Relaxed structures from a DFT study of CH4 adsorbed on a free monolayer of MoS2, with one top S in 16 missing

They can include metastable forms and reference structures, such as a clean host or a free molecule. Learned potentials proposed many of the starting structures, and made any amorphous part.

A slab (CH4Mo16S31), relaxed in r2SCAN+rVV10 with the first atom held:
52
Lattice="12.6927 0 0 -6.3464 10.9922 0 0 0 20" pbc="T T F"
S 1.587 0.916 5.052
S 6.331 9.178 5.001
S 4.748 0.936 5.101
S 7.914 0.936 5.101
S 11.075 0.917 5.052
S -0.015 3.68 5.077
S 3.167 3.676 5.09
S 6.332 3.678 5.101
S 9.494 3.678 5.09
S -1.604 6.432 5.077
S 1.574 6.432 5.077
S 4.767 6.425 5.052
S 7.894 6.426 5.052
S -3.196 9.201 5.052
S -0.014 9.19 5.09
S 3.166 9.201 5.052
Mo -0.015 1.819 6.607
Mo 3.152 1.839 6.644
Mo 9.509 1.84 6.644
Mo -1.606 4.596 6.633
Mo 1.576 4.596 6.633
Mo 4.751 4.607 6.644
Mo 7.911 4.609 6.644
Mo -3.216 7.362 6.607
Mo -0.015 7.352 6.633
Mo 3.185 7.362 6.607
Mo 6.331 7.402 6.569
Mo -4.823 10.066 6.569
Mo -1.613 10.095 6.644
Mo 1.584 10.095 6.645
Mo 4.793 10.066 6.569
Mo 6.331 1.85 6.66
S 1.525 0.861 8.163
S 4.734 0.928 8.209
S 7.929 0.928 8.208
S 11.136 0.864 8.161
S -0.015 3.66 8.173
S 3.154 3.684 8.197
S 6.331 3.695 8.208
S 9.508 3.685 8.197
S -1.621 6.442 8.173
S 1.591 6.442 8.173
S 4.783 6.504 8.161
S 7.878 6.507 8.163
S -3.272 9.175 8.161
S -0.015 9.174 8.197
S 3.244 9.175 8.163
H 5.938 8.313 10.342
H -5.305 9.328 10.503
H 5.776 10.078 10.469
C 6.347 9.212 10.8
H 6.285 9.128 11.883

A slab (CH4Mo16S31), relaxed in r2SCAN+rVV10 with the first atom held:
52
Lattice="12.6927 0 0 -6.3464 10.9922 0 0 0 20" pbc="T T F"
S 1.587 0.916 5.052
S 6.331 9.178 5.002
S 4.748 0.936 5.101
S 7.914 0.936 5.101
S 11.075 0.915 5.052
S -0.015 3.679 5.077
S 3.168 3.676 5.091
S 6.331 3.677 5.101
S 9.495 3.676 5.09
S -1.604 6.431 5.077
S 1.573 6.431 5.077
S 4.767 6.425 5.052
S 7.894 6.425 5.052
S -3.196 9.2 5.052
S -0.016 9.189 5.09
S 3.165 9.2 5.052
Mo -0.016 1.818 6.607
Mo 3.153 1.839 6.644
Mo 9.509 1.839 6.644
Mo -1.607 4.595 6.633
Mo 1.576 4.595 6.633
Mo 4.751 4.608 6.645
Mo 7.911 4.607 6.644
Mo -3.216 7.361 6.607
Mo -0.015 7.351 6.633
Mo 3.185 7.361 6.608
Mo 6.331 7.401 6.569
Mo -4.823 10.066 6.569
Mo -1.614 10.094 6.645
Mo 1.583 10.095 6.644
Mo 4.793 10.066 6.57
Mo 6.331 1.849 6.66
S 1.526 0.862 8.162
S 4.733 0.927 8.209
S 7.928 0.927 8.209
S 11.136 0.861 8.162
S -0.016 3.659 8.173
S 3.154 3.684 8.197
S 6.331 3.694 8.209
S 9.508 3.683 8.197
S -1.621 6.441 8.173
S 1.59 6.441 8.173
S 4.784 6.506 8.163
S 7.879 6.504 8.161
S -3.274 9.174 8.162
S -0.016 9.173 8.197
S 3.242 9.174 8.162
H 6.961 8.562 10.273
H 6.379 10.229 10.471
H 5.239 8.87 10.584
C 6.254 9.2 10.801
H 6.437 9.136 11.871

A slab (CH4Mo16S31), relaxed in r2SCAN+rVV10 with the first atom held:
52
Lattice="12.6927 0 0 -6.3464 10.9922 0 0 0 20" pbc="T T F"
S 1.587 0.916 5.052
S 6.33 9.176 5
S 4.748 0.934 5.104
S 7.913 0.935 5.104
S 11.074 0.915 5.053
S -0.016 3.678 5.079
S 3.167 3.675 5.093
S 6.33 3.676 5.104
S 9.494 3.674 5.094
S -1.604 6.429 5.079
S 1.573 6.429 5.079
S 4.767 6.423 5.053
S 7.894 6.423 5.053
S -3.195 9.198 5.053
S -0.016 9.188 5.093
S 3.163 9.199 5.053
Mo -0.016 1.816 6.609
Mo 3.152 1.837 6.647
Mo 9.509 1.837 6.648
Mo -1.607 4.593 6.636
Mo 1.575 4.594 6.636
Mo 4.751 4.607 6.648
Mo 7.91 4.606 6.647
Mo -0.016 7.35 6.636
Mo -3.217 7.36 6.609
Mo 3.185 7.36 6.609
Mo 6.331 7.4 6.569
Mo -4.824 10.065 6.567
Mo -1.615 10.093 6.647
Mo 1.583 10.093 6.647
Mo 4.792 10.065 6.568
Mo 6.33 1.848 6.664
S 1.524 0.859 8.163
S 4.732 0.926 8.212
S 7.928 0.925 8.212
S 11.137 0.858 8.164
S -0.016 3.657 8.175
S 3.153 3.682 8.2
S 6.331 3.693 8.212
S 9.508 3.682 8.2
S -1.622 6.44 8.175
S 1.59 6.44 8.175
S 4.784 6.506 8.164
S 7.877 6.505 8.164
S -3.277 9.173 8.164
S -0.016 9.172 8.2
S 3.244 9.173 8.163
H 6.398 9.255 9.754
C 6.265 9.087 10.822
H 5.256 8.722 11.005
H 6.988 8.349 11.163
H 6.417 10.023 11.356
